Relaxed structures: Pt3Tl on amorphous SiO2

The learned potential PET-MAD made the oxide and the electrode by melting and quenching. DFT then relaxed the atoms toward forces of 0.1 eV/Å.

A periodic stack of oxide and electrode (O68Pt50Si34Tl16), relaxed in r2SCAN:
168
Lattice="10.5 0 0 0 10.5 0 0 0 26.4687" pbc="T T T"
Si 1.574 7.533 0.082
O 5.848 7.948 0.147
O 1.101 5.982 0.207
O 3.311 2.026 0.3
Si 4.377 8.688 0.3
O 8.329 9.084 0.299
O 7.631 3.417 0.499
Si 2.098 2.805 1.022
Si 7.231 8.157 1.014
O 5.799 1.609 1.144
O 1.164 8.502 1.319
O 8.033 6.823 1.549
Si 7.143 2.34 1.677
O 1.124 1.815 1.84
O 4.03 8.852 1.861
O 8.241 1.188 2.061
O 2.709 3.89 2.074
O 6.699 8.892 2.342
Si 0.901 9.081 2.834
O 9.828 9.597 2.822
Si 5.193 9.017 2.933
O 6.748 3.038 3.103
Si 8.316 6.462 3.102
Si 8.907 0.368 3.326
Si 1.081 1.433 3.413
O 1.694 10.406 3.403
O 9.487 5.372 3.587
O 5.181 10.463 3.623
Si 2.85 3.858 3.698
O 1.471 7.854 3.748
O 6.923 5.999 3.794
O 4.934 7.804 3.935
O 10.049 1.365 3.967
O 4.354 3.463 4.118
O 1.89 2.613 4.208
O 8.96 7.578 4.165
O 2.509 5.348 4.268
O 7.747 10.498 4.435
Si 5.872 3.058 4.484
Si 6.168 0.109 4.915
Si 2.026 6.797 4.857
Si 9.64 6.306 4.995
O 5.947 1.66 5.334
Si 6.889 5.705 5.407
O 6.447 4.158 5.531
Si 4.863 7.891 5.539
O 0.606 6.448 5.651
O 3.248 7.487 5.747
O 5.582 9.373 5.879
O 8.422 5.856 6.014
O 5.825 6.71 6.125
Tl 9.252 2.914 6.787
Tl 0.93 10.249 7.289
Tl 3.962 3.085 7.686
Pt 3.361 0.381 8.676
Tl 3.275 8.058 8.847
Pt 2.197 4.922 8.895
Pt 9.85 1.304 9.087
Pt 10.204 4.036 9.249
Pt 7.808 2.949 9.287
Pt 9.595 9.006 9.264
Pt 1.785 2.364 9.533
Tl 8.216 6.192 9.463
Pt 0.425 6.731 9.522
Pt 7.477 0.331 9.569
Pt 5.438 2.027 9.817
Pt 1.207 10.28 10.229
Pt 5.171 9.819 10.308
Pt 3.692 3.88 10.784
Pt 6.387 4.53 10.766
Pt 7.37 8.448 10.766
Pt 2.828 6.455 11.042
Pt 3.327 1.205 11.401
Pt 10.328 2.009 11.631
Pt 8.892 4.26 11.609
Pt 1.137 4.362 11.621
Pt 2.982 9.073 11.765
Pt 9.539 9.681 11.787
Tl 0.54 7.379 12.217
Tl 7.791 1.281 12.416
Pt 5.294 7.983 12.361
Pt 5.382 2.757 12.528
Pt 4.735 5.481 12.589
Pt 7.475 6.269 12.731
Pt 5.342 0.104 12.868
Pt 1.217 0.204 13.012
Pt 7.466 8.954 13.526
Tl 2.745 2.305 13.863
Pt 7.724 3.684 13.949
Pt 10.22 4.662 13.931
Pt 3.131 7.458 13.916
Pt 2.467 4.907 13.994
Pt 10.015 2.035 14.305
Pt 9.464 7.229 14.339
Pt 9.676 9.878 14.541
Pt 3.273 10.062 14.566
Pt 5.111 4.184 14.781
Pt 5.652 6.851 14.867
Pt 5.234 1.492 15.16
Pt 1.229 8.462 15.518
Pt 5.674 9.4 15.485
Pt 7.851 5.738 15.831
Pt 1.174 0.617 15.929
Pt 0.788 5.847 16.05
Tl 7.798 0.585 16.163
Pt 1.597 3.264 16.253
Pt 9.463 3.693 16.409
Pt 6.863 3.172 16.518
Tl 3.232 6.87 16.754
Pt 4.12 3.131 16.95
Pt 5.461 5.444 17.145
Tl 9.565 7.847 17.248
Tl 3.634 0.345 17.321
Tl 6.494 8.021 17.76
Tl 10.287 1.486 18.171
Tl 0.835 4.691 18.62
Tl 7.624 4.594 18.829
O 2.593 9.743 20.267
O 2.635 2.099 20.401
O 3.929 4.603 20.385
O 7.158 0.459 20.482
O 4.273 7.364 20.533
O 9.279 9.176 20.669
O 5.12 2.315 20.918
Si 3.808 8.879 20.975
O 4.914 10.087 20.994
Si 2.26 0.664 21.065
Si 3.718 3.134 21.081
O 0.657 0.637 21.256
Si 5.817 0.92 21.297
Si 4.217 5.913 21.34
Si 7.917 9.816 21.352
Si 10.184 9.985 21.805
O 6.858 8.766 22.014
O 5.53 5.464 22.267
O 2.946 5.974 22.365
O 8.834 0.104 22.497
O 3.059 0.66 22.507
O 3.285 8.603 22.488
O 3.195 3.431 22.612
O 6.367 1.164 22.817
O 0.479 9.051 22.843
Si 2.897 4.792 23.486
Si 6.274 8.656 23.549
Si 3.446 9.882 23.461
Si 5.609 5.662 23.927
O 5.035 9.718 23.866
O 5.608 7.27 23.958
Si 6.727 1.658 24.312
O 7.736 2.925 24.315
O 1.479 4.848 24.267
O 7.662 8.783 24.359
Si 0.749 9.312 24.42
O 4.195 5.036 24.473
O 2.256 9.94 24.578
O 6.847 5.171 24.891
O 9.995 10.155 25.021
O 5.309 1.947 25.062
O 0.757 7.925 25.209
O 7.513 0.626 25.284
Si 8.434 9.815 25.331
Si 7.949 4.063 25.462
O 9.488 4.664 25.454
Si 0.624 4.773 25.669
O 3.172 7.759 26.206
O 4.479 10.23 26.283
Si 4.721 1.327 26.449
O 1.139 3.429 26.372

A periodic stack of oxide and electrode (O68Pt50Si34Tl16), relaxed in r2SCAN:
168
Lattice="10.5 0 0 0 10.5 0 0 0 27.3302" pbc="T T T"
O 1.454 6.062 0.065
O 3.604 0.17 0.251
O 2.676 3.742 0.716
O 5.254 8.707 0.982
O 10.024 7.702 1.138
Si 6.652 7.92 1.106
Si 0.509 6.433 1.337
O 7.806 8.995 1.441
Si 4.218 9.843 1.465
O 10.175 5.053 1.556
O 1.676 1.487 2.006
O 10.042 10.239 2.027
Si 2.424 2.951 2.13
Si 9.28 8.813 2.073
O 2.959 9.032 2.092
O 6.499 6.774 2.282
O 4.962 0.447 2.398
O 9.872 2.453 2.473
O 1.401 6.902 2.625
Si 0.231 1.061 2.667
Si 10.353 3.983 2.765
O 3.789 2.7 2.954
O 3.929 6.692 2.974
Si 2.695 7.756 3.048
O 1.454 3.874 3.051
Si 5.415 7.088 3.441
Si 4.526 1.414 3.608
O 9.047 8.24 3.582
O 5.51 8.728 3.745
O 9.609 4.726 3.959
O 0.467 0.608 4.228
O 5.769 2.026 4.472
O 2.586 8.418 4.527
O 3.599 0.525 4.595
O 8.508 2.054 4.677
O 7.239 4.307 5.049
O 5.679 6.768 5.04
Si 7.048 2.67 5.162
Si 8.803 8.132 5.18
Si 8.76 4.923 5.296
Si 5.79 8.411 5.342
Si 3.164 9.679 5.391
O 8.819 6.534 5.613
O 7.345 8.724 5.691
Si 0.347 10.476 5.721
O 9.935 9.117 5.825
O 4.55 9.122 6.143
Si 9.054 2.291 6.237
O 1.856 10.138 6.267
O 9.487 3.881 6.377
O 10.137 1.165 6.636
O 7.452 2.258 6.748
Tl 2.395 3.801 7.85
Tl 5.966 4.654 8.428
Tl 7.17 10.355 8.509
Tl 9.842 6.575 8.551
Tl 1.292 0.299 9.889
Pt 1.495 5.543 9.88
Tl 3.393 7.679 9.854
Tl 9.449 2.753 10.228
Pt 8.121 5.112 10.217
Pt 3.922 4.687 10.433
Pt 0.694 8.198 10.428
Pt 5.873 6.617 10.512
Pt 1.763 2.934 10.596
Pt 8.408 7.845 10.56
Pt 9.066 10.405 10.564
Tl 4.323 1.845 10.676
Pt 6.904 1.414 11.059
Tl 6.113 9.309 11.423
Pt 6.176 4.031 11.632
Pt 10.143 5.882 11.749
Pt 3.633 9.055 12.446
Pt 2.074 4.935 12.495
Pt 2.469 1.072 12.61
Pt 0.401 9.792 12.613
Pt 7.438 6.522 12.747
Pt 4.45 6.426 12.753
Pt 8.855 1.217 12.89
Pt 8.534 4.001 12.903
Pt 1.558 7.459 12.941
Pt 0.45 2.93 13.01
Pt 8.38 9.099 13.112
Pt 4.083 3.452 13.195
Pt 6.452 2.275 13.758
Pt 9.778 6.956 14.108
Pt 5.69 8.508 14.09
Pt 6.249 4.917 14.491
Tl 4.489 0.472 14.566
Pt 2.185 9.493 14.678
Pt 0.241 0.848 14.768
Pt 1.054 5.003 14.869
Pt 2.309 2.572 14.951
Pt 7.21 0.013 15.133
Pt 8.63 2.365 15.249
Tl 3.631 6.217 15.238
Pt 8.822 4.975 15.537
Pt 7.403 7.182 15.479
Pt 9.382 9.075 15.669
Pt 4.786 3.066 15.809
Pt 1.05 7.521 16.122
Pt 0.51 2.481 16.992
Pt 0.899 10.173 17.055
Pt 6.577 1.807 17.191
Pt 5.363 7.406 17.204
Pt 3.125 8.881 17.156
Pt 2.725 3.887 17.298
Pt 9.031 0.757 17.388
Pt 0.313 5.136 17.452
Pt 7.499 9.086 17.498
Tl 6.231 4.842 17.554
Pt 8.632 3.472 17.725
Pt 2.792 6.365 17.837
Pt 5.215 10.151 17.838
Tl 3.07 1.279 17.912
Tl 9.375 7.291 18.177
Tl 7.511 0.527 19.732
Tl 4.313 7.868 19.793
O 0.17 3.036 20.181
O 2.455 1.966 21.023
O 6.083 5.501 21.117
O 4.908 0.787 21.244
O 0.325 0.443 21.319
Si 0.854 1.977 21.255
Si 10.174 4.005 21.428
O 8.557 4.112 21.383
O 0.053 8.175 21.38
Si 3.882 1.998 21.743
O 4.574 3.433 21.711
O 0.239 5.51 21.732
Si 7.524 5.25 21.896
O 8.388 6.616 21.988
Si 9.994 6.874 22.199
Si 0.208 9.593 22.202
Si 5.269 4.732 22.355
O 0.369 2.953 22.506
Si 4.879 0.153 22.763
O 4.182 9.203 22.916
O 1.539 9.458 23.124
O 9.339 9.617 23.111
O 6.7 4.6 23.19
O 3.812 1.343 23.256
O 4.149 5.436 23.26
O 6.272 0.242 23.571
O 10.14 7.272 23.799
Si 2.873 8.948 23.872
O 2.787 7.387 24.282
Si 9.199 8.515 24.324
O 7.751 7.825 24.558
O 10.419 1.444 24.652
Si 3.845 6.213 24.651
O 5.243 6.898 25.117
Si 6.37 0.328 25.202
O 3.138 9.797 25.208
O 7.845 0.885 25.615
Si 6.502 7.785 25.591
O 9.615 9.444 25.613
Si 9.453 0.584 25.7
O 5.072 1.169 25.713
O 3.212 5.175 25.745
O 6.116 9.343 25.788
O 2.373 1.679 25.889
Si 0.815 2.104 25.894
Si 3.562 0.604 26.049
O 0.924 3.722 26.105
Si 2.077 4.664 26.813
O 10.287 1.295 26.958
O 6.964 7.197 27.029

A periodic stack of oxide and electrode (O68Pt50Si34Tl16), relaxed in r2SCAN:
168
Lattice="10.5 0 0 0 10.5 0 0 0 27.7737" pbc="T T T"
Si 3.158 5.562 0.11
Si 1.701 9.78 0.235
O 0.794 2.345 0.477
Si 0.451 6.846 0.509
O 1.071 8.328 0.473
O 1.635 5.742 0.662
O 6.685 8.563 0.995
O 4.01 4.68 1.196
Si 4.138 3.045 1.28
O 1.691 0.155 1.6
O 9.82 6.854 1.648
Si 1.423 1.742 1.865
O 5.461 2.454 1.998
O 2.838 2.499 2.088
O 7.306 0.458 2.258
Si 7.001 9.336 2.363
Si 6.508 1.702 2.981
O 0.401 1.924 3.114
Si 9.428 7.365 3.118
O 8.283 8.548 3.056
O 5.517 9.262 3.054
O 7.4 2.88 3.653
O 8.898 6.053 3.902
O 0.36 7.727 3.851
O 3.3 0.353 4.184
Si 4.81 10.181 4.184
O 5.777 0.983 4.253
O 0.141 4.019 4.644
Si 0.102 2.381 4.655
O 4.737 4.948 4.947
Si 9.613 5.212 5.094
O 2.376 6.064 5.062
Si 7.767 3.051 5.24
Si 1.136 7.139 5.17
O 9.108 2.043 5.306
O 4.702 9.122 5.393
O 1.293 1.657 5.517
Si 2.819 1.083 5.596
O 3.807 2.356 5.836
O 8.361 4.465 5.789
O 1.83 8.453 5.808
Si 4.797 3.635 5.987
Si 3.73 5.842 5.966
O 10.471 6.296 5.963
O 6.325 3.021 6.052
Si 3.362 8.811 6.269
O 3.9 7.287 6.74
O 3.025 10.396 6.74
O 3.967 4.621 7.097
Tl 9.361 9.726 8.19
Tl 6.942 4.769 8.723
Tl 3.122 2.997 9.24
Tl 2.103 7 9.561
Tl 2.659 10.217 9.982
Pt 5.679 2.423 10.087
Tl 0.204 2.893 10.306
Tl 7.195 8.207 10.342
Pt 7.859 0.516 10.46
Pt 10.122 7.965 10.545
Pt 0.012 0.143 10.554
Pt 8.02 3.224 10.832
Pt 8.415 5.797 10.826
Pt 5.282 10.374 10.756
Pt 4.568 7.775 10.957
Pt 0.548 5.418 11.307
Tl 4.774 4.934 11.409
Pt 4.093 1.802 12.142
Pt 2.631 6.676 12.408
Pt 1.516 1.319 12.456
Pt 2.42 3.858 12.558
Pt 0.93 9.089 12.612
Pt 8.749 9.431 12.613
Pt 9.347 1.534 12.686
Pt 6.711 1.823 12.686
Pt 3.513 9.66 12.774
Pt 6.837 5.79 12.976
Pt 9.222 4.205 13.057
Pt 9.381 6.919 13.099
Pt 6.174 9.715 13.191
Pt 4.88 7.472 13.71
Pt 0.901 5.451 14.064
Tl 5.795 3.788 14.504
Pt 3.421 2.258 14.621
Pt 0.705 2.622 14.661
Pt 7.582 7.982 14.694
Pt 1.591 0.04 14.81
Pt 3.45 5.374 14.847
Pt 2.179 7.876 14.773
Pt 8.5 2.422 15.041
Pt 5.948 1.093 15.132
Tl 9.42 10.149 15.163
Pt 8.084 5.211 15.337
Pt 4.142 9.738 15.46
Pt 10.13 7.283 15.749
Pt 5.665 6.422 15.959
Pt 10.397 4.519 16.292
Pt 2.34 3.622 16.713
Pt 6.304 8.978 16.78
Pt 2.854 0.941 17.013
Pt 4.881 2.73 17.031
Pt 7.725 0.646 17.1
Pt 1.768 6.285 17.086
Pt 1.485 9.06 17.08
Pt 7.976 7.031 17.405
Pt 3.869 7.905 17.354
Pt 8.683 3.09 17.648
Pt 6.694 4.682 17.737
Pt 4.094 5.263 17.771
Tl 0.483 1.751 17.854
Tl 9.448 9.197 18.237
Tl 4.784 10.445 18.769
Pt 6.554 2.18 18.925
Tl 9.995 5.676 18.857
Tl 5.902 7.033 19.42
Tl 4.393 3.646 19.975
O 8.207 1.594 20.581
O 0.142 2.805 20.857
O 0.263 0.142 21.068
Si 9.791 1.454 21.189
O 0.808 7.937 21.287
O 1.403 5.169 21.563
Si 0.562 3.836 22.033
O 6.657 0.137 22.124
Si 7.566 1.485 22.132
Si 0.547 9.361 22.069
Si 1.383 6.687 22.19
O 9.127 1.469 22.692
O 2.856 7.132 22.72
O 9.742 4.409 22.812
O 9.659 9.246 22.892
O 1.884 9.536 23.025
O 6.763 2.54 23.088
O 1.341 2.905 23.13
O 4.592 9.094 23.101
Si 5.952 9.907 23.411
O 0.381 6.654 23.473
Si 3.114 8.539 23.511
O 7.175 8.964 23.961
Si 10.116 5.362 24.078
Si 8.761 9.326 24.217
O 5.536 0.63 24.41
Si 6.112 2.156 24.547
Si 1.202 3.058 24.746
O 8.795 0.279 24.907
O 8.798 5.797 24.891
O 5.019 3.238 25.018
O 0.728 4.593 24.984
O 3.075 8.269 25.12
O 9.413 8.329 25.291
O 2.587 2.568 25.386
O 0.118 2.196 25.559
O 7.168 2.097 25.772
Si 8.947 6.971 26.003
Si 3.826 3.277 26.11
Si 8.056 0.832 26.232
O 5.354 8.55 26.352
O 3.336 4.773 26.473
Si 3.79 8.339 26.582
O 7.572 7.295 26.753
O 7.288 10.075 26.844
O 0.83 0.077 26.909
O 10.147 6.484 26.944
Si 0.116 1.523 27.023
Si 6.731 8.613 27.169
O 9.058 1.34 27.382
O 3.194 9.584 27.428
O 4.183 2.522 27.504
O 3.679 7.042 27.545

A periodic stack of oxide and electrode (O68Pt50Si34Tl16), relaxed in r2SCAN:
168
Lattice="10.5 0 0 0 10.5 0 0 0 26.6436" pbc="T T T"
Si 6.805 4.381 0.203
O 5.529 5.37 0.191
Si 3.997 5.795 0.496
O 10.036 3.155 0.605
O 8.171 5.117 0.656
O 2.092 2.429 0.768
O 8.165 9.929 1.023
O 6.61 3.152 1.244
O 0.181 5.663 1.208
Si 9.523 4.527 1.309
O 3.874 7.194 1.312
Si 2.843 8.442 1.3
O 3.356 4.654 1.435
O 1.406 7.945 1.849
Si 2.995 3.156 1.884
O 4.337 2.269 2.027
O 9.251 7.727 1.955
Si 0.171 6.973 2.171
O 3.411 9.63 2.226
Si 8.613 9.148 2.367
Si 5.818 2.648 2.563
O 9.255 4.293 2.897
O 2.107 3.278 3.228
O 6.673 1.476 3.33
O 7.261 9.066 3.255
O 9.767 9.842 3.267
O 6.468 6.553 3.631
O 5.588 3.809 3.691
O 0.171 6.396 3.7
O 10.482 1.727 3.811
Si 3.715 9.802 3.787
Si 6.314 8.119 4.128
O 4.155 0.808 4.198
Si 9.828 5.092 4.197
O 4.829 8.708 4.22
Si 1.081 2.789 4.362
Si 9.926 0.369 4.503
O 2.336 9.662 4.626
Si 7.113 1.315 4.916
O 0.313 4.077 4.991
O 8.474 0.552 5.142
O 8.566 5.547 5.107
Si 7.073 6.148 5.123
Si 5.817 3.675 5.299
O 1.911 1.938 5.45
O 7.202 2.837 5.489
O 6.938 7.718 5.627
Si 1.946 0.318 5.737
Si 4.502 1.163 5.77
O 0.352 10.458 5.793
O 6.008 0.557 5.85
O 4.61 2.788 5.948
O 6.049 5.152 5.893
O 3.353 0.381 6.635
Tl 2.761 6.347 7.097
Tl 10.015 7.622 7.195
Tl 8.552 3.03 8.491
Tl 5.851 7.921 8.477
Tl 3.325 3.221 9.055
Pt 3.164 8.371 9.104
Pt 8.993 5.745 9.151
Pt 3.875 0.492 9.323
Pt 9.147 0.456 9.384
Pt 0.645 3.747 9.397
Pt 6.303 5.254 9.415
Pt 0.636 9.026 9.44
Pt 1.188 1.137 9.529
Pt 5.999 2.592 9.543
Pt 8.443 8.41 9.456
Pt 6.567 10.498 9.486
Pt 1.103 6.352 9.581
Pt 3.735 5.835 9.938
Pt 4.88 8.999 11.069
Pt 7.788 3.942 11.29
Tl 7.426 6.74 11.409
Pt 2.667 0.222 11.649
Pt 7.894 1.218 11.617
Pt 10.39 2.454 11.575
Pt 10.287 5.076 11.569
Pt 10.268 7.692 11.626
Pt 2.426 7.759 11.619
Pt 5.199 1.11 11.672
Pt 4.889 3.942 11.678
Pt 10.444 10.345 11.699
Pt 4.703 6.633 12.397
Pt 7.195 9.281 12.388
Tl 2.251 4.473 12.512
Pt 1.572 1.677 13.537
Pt 1.699 9.273 13.633
Pt 9.463 3.809 13.737
Pt 9.413 1.158 13.827
Pt 4.177 2.203 13.762
Tl 6.747 4.034 13.758
Pt 9.38 8.998 13.812
Tl 4.744 9.25 13.813
Pt 9.575 6.365 13.864
Pt 6.651 1.077 14.025
Pt 6.795 7.079 14.03
Pt 4.238 4.827 14.493
Pt 2.986 7.125 14.522
Pt 1.197 5.124 15.13
Pt 3.083 0.438 15.356
Pt 0.594 7.693 15.64
Pt 0.277 2.569 15.738
Pt 0.485 10.385 15.838
Pt 8.061 2.651 15.902
Pt 8.262 10.347 15.933
Pt 2.845 3.031 15.959
Pt 8.42 7.66 16.035
Pt 6.599 5.343 16.149
Pt 5.579 10.35 16.209
Tl 4.993 7.442 16.618
Tl 5.441 2.733 16.666
Pt 2.685 8.847 16.85
Tl 9.158 5.091 17.07
Pt 1.065 4.063 17.714
Tl 9.522 1.338 18.048
Tl 2.329 0.913 18.099
Tl 1.85 6.583 18.051
Tl 7.295 9.1 18.288
O 4.227 4.366 19.669
O 6.785 3.646 20.649
O 1.933 2.636 20.713
O 9.604 3.644 20.739
Si 3.016 3.913 20.741
Si 5.362 4.431 20.907
O 1.718 4.947 20.94
O 8.261 1.436 21.157
Si 0.689 3.655 21.214
O 9.702 9.53 21.16
Si 8.166 3.059 21.329
O 5.711 5.953 21.37
O 7.918 7.366 21.496
O 4.203 3.793 21.921
Si 9.031 0.305 22.007
Si 8.904 8.463 22.147
Si 6.673 6.774 22.381
O 0.538 3.421 22.812
O 8.085 9.742 22.846
O 7.986 3.334 22.906
O 10.05 0.991 23.058
O 6.042 8.059 23.133
O 9.791 7.685 23.254
O 7.202 5.773 23.527
O 1.498 5.632 23.601
Si 0.513 4.436 24.047
Si 7.942 4.449 24.072
O 2.661 7.885 24.086
O 4.363 9.897 24.236
O 9.48 4.821 24.419
Si 5.699 8.924 24.457
Si 10.309 0.549 24.602
O 0.46 9.576 24.602
Si 2.031 6.572 24.78
Si 10.209 8.15 24.762
Si 3.518 8.794 25.103
O 7.112 3.87 25.329
O 6.739 9.742 25.343
O 8.925 0.54 25.428
O 0.777 1.496 25.427
O 1.208 3.95 25.412
O 0.665 7.097 25.509
O 4.886 7.936 25.484
O 8.901 8.373 25.674
O 3.078 5.914 25.805
Si 8.166 9.769 26.061
Si 0.88 2.747 26.423
O 2.704 9.098 26.46

A periodic stack of oxide and electrode (O68Pt50Si34Tl16), relaxed in r2SCAN:
168
Lattice="10.5 0 0 0 10.5 0 0 0 27.3373" pbc="T T T"
O 6.254 4.394 0.204
Si 1.289 6.024 0.327
O 1.889 1.718 0.519
Si 0.984 3.082 0.692
O 5.107 7.95 0.722
O 7.727 9.752 0.79
O 1.584 4.553 0.949
O 1.436 9.634 1.019
O 0.82 7.082 1.458
Si 6.212 5.099 1.648
O 7.469 6.201 1.738
O 10.433 2.901 1.91
O 4.729 5.708 1.913
Si 4.512 7.326 2.079
Si 1.515 8.412 2.098
Si 8.054 10.133 2.309
O 3.036 7.909 2.363
O 9.598 0.09 2.502
O 7.057 0.913 2.56
O 6.829 4.295 2.962
O 9.501 5.007 3.249
Si 7.97 5.507 3.167
O 5.404 7.746 3.329
O 7.83 8.848 3.295
Si 10.241 3.553 3.391
O 0.796 8.919 3.47
Si 0.056 10.356 3.812
O 1.273 0.933 4.011
Si 6.399 1.13 4.009
O 1.178 3.559 4.186
Si 6.759 7.952 4.162
O 4.972 1.876 4.287
O 9.289 2.63 4.262
O 7.594 6.537 4.356
O 5.994 10.097 4.412
O 9.572 0.047 5.104
O 7.438 1.563 5.122
Si 1.397 2.185 5.079
Si 9.109 1.626 5.593
O 6.197 8.154 5.742
Si 4.343 1.582 5.785
O 2.855 2.208 5.812
Si 5.704 9.699 5.958
O 0.224 2.022 6.186
O 4.258 10.455 6.151
O 5.457 2.174 6.838
O 6.711 10.344 7.049
O 8.431 1.863 7.158
Tl 5.703 5.466 7.231
Tl 8.898 8.215 7.431
Si 6.834 1.454 7.485
Tl 1.956 5.883 7.56
Tl 1.418 1.06 8.798
Pt 4.431 6.929 9.335
Pt 1.923 8.71 9.326
Pt 9.334 2.028 9.51
Pt 3.653 4.22 9.504
Pt 7.179 6.818 9.492
Pt 0.89 3.981 9.583
Pt 4.461 9.556 9.639
Pt 6.668 1.678 9.741
Pt 7.125 9.532 9.737
Pt 9.872 9.727 9.681
Pt 3.948 1.642 9.806
Pt 6.301 4.279 9.753
Pt 10.057 6.976 9.801
Pt 8.905 4.627 9.95
Pt 2.038 6.263 10.421
Pt 5.955 8.008 11.62
Pt 8.63 8.166 11.631
Pt 8.496 0.421 11.672
Pt 0.214 2.145 11.735
Pt 4.472 5.551 11.716
Pt 5.583 0.243 11.813
Pt 5.132 2.936 11.849
Pt 3.343 8.28 11.755
Pt 0.756 8.643 11.767
Tl 2.481 0.458 11.935
Pt 8.042 2.998 11.903
Pt 2.151 3.95 11.914
Pt 7.29 5.559 11.928
Pt 0.225 6.013 12.402
Pt 7.087 1.346 13.831
Tl 2.613 6.541 13.792
Pt 4.843 9.111 13.835
Pt 7.721 9.299 13.79
Tl 10.197 0.317 13.89
Pt 4.285 1.28 13.887
Tl 9.806 3.975 13.878
Pt 5.705 6.547 13.918
Pt 8.56 6.733 13.902
Pt 3.762 4.014 14.009
Pt 6.542 3.962 14.013
Pt 1.594 2.309 14.072
Pt 0.382 8.224 14.306
Pt 8.326 2.73 15.947
Tl 2.283 9.592 15.936
Pt 6.866 8.001 15.973
Pt 5.655 2.318 16.057
Pt 7.664 5.368 16.072
Pt 4.302 7.509 16.113
Pt 5.04 4.93 16.192
Pt 5.072 10.232 16.23
Pt 3.055 1.72 16.28
Pt 2.358 4.39 16.26
Tl 8 0.023 16.534
Pt 10.242 4.856 16.466
Pt 1.559 6.906 16.47
Pt 9.418 7.455 16.465
Tl 0.455 2.269 16.968
Tl 3.439 5.921 18.439
Tl 4.549 2.839 18.56
Tl 5.326 8.803 18.604
Tl 7.674 6.284 18.658
Tl 0.327 8.33 18.687
O 9.252 4.297 20.301
O 1.215 2.872 20.59
O 1.131 5.613 20.608
Si 0.317 4.203 20.88
O 2.423 0.422 21.531
O 2.431 8.057 21.619
Si 1.52 1.791 21.81
Si 1.876 6.489 21.827
Si 8.71 4.575 21.874
O 9.571 8.605 21.944
O 0.032 1.05 21.968
O 8.603 6.178 22.089
O 3.021 5.419 22.286
O 7.377 3.844 22.397
O 10.198 4.098 22.435
Si 2.322 9.522 22.425
Si 10.014 10.087 22.561
Si 9.637 7.205 22.819
O 2.306 2.81 22.9
O 0.665 6.671 22.864
O 4.815 3.591 23.182
O 8.602 10.441 23.225
Si 3.269 4.128 23.282
O 0.906 9.599 23.256
Si 6.371 3.311 23.59
O 3.387 9.704 23.621
O 6.726 1.729 23.815
Si 8.035 0.928 24.354
O 9.239 7.227 24.375
O 9.256 1.954 24.703
O 3.017 4.879 24.734
O 2.521 7.656 24.873
O 6.681 4.056 24.973
Si 2.976 9.227 25.131
Si 3.241 6.314 25.5
O 4.822 6.663 25.645
O 7.81 0.036 25.672
Si 9.348 6.782 25.937
O 1.932 10.227 25.89
O 4.33 9.244 25.994
O 6.777 8.262 26.092
Si 9.589 2.172 26.277
O 8.266 5.616 26.263
Si 7.404 4.253 26.408
O 0.249 6.132 26.423
Si 5.256 8.006 26.469
O 0.268 3.227 26.565
Si 7.937 9.235 26.643
O 9.223 8.243 26.651
O 8.242 2.913 26.834
O 10.187 0.757 26.904
O 2.739 6.343 27.033
Si 1.249 0.312 27.267
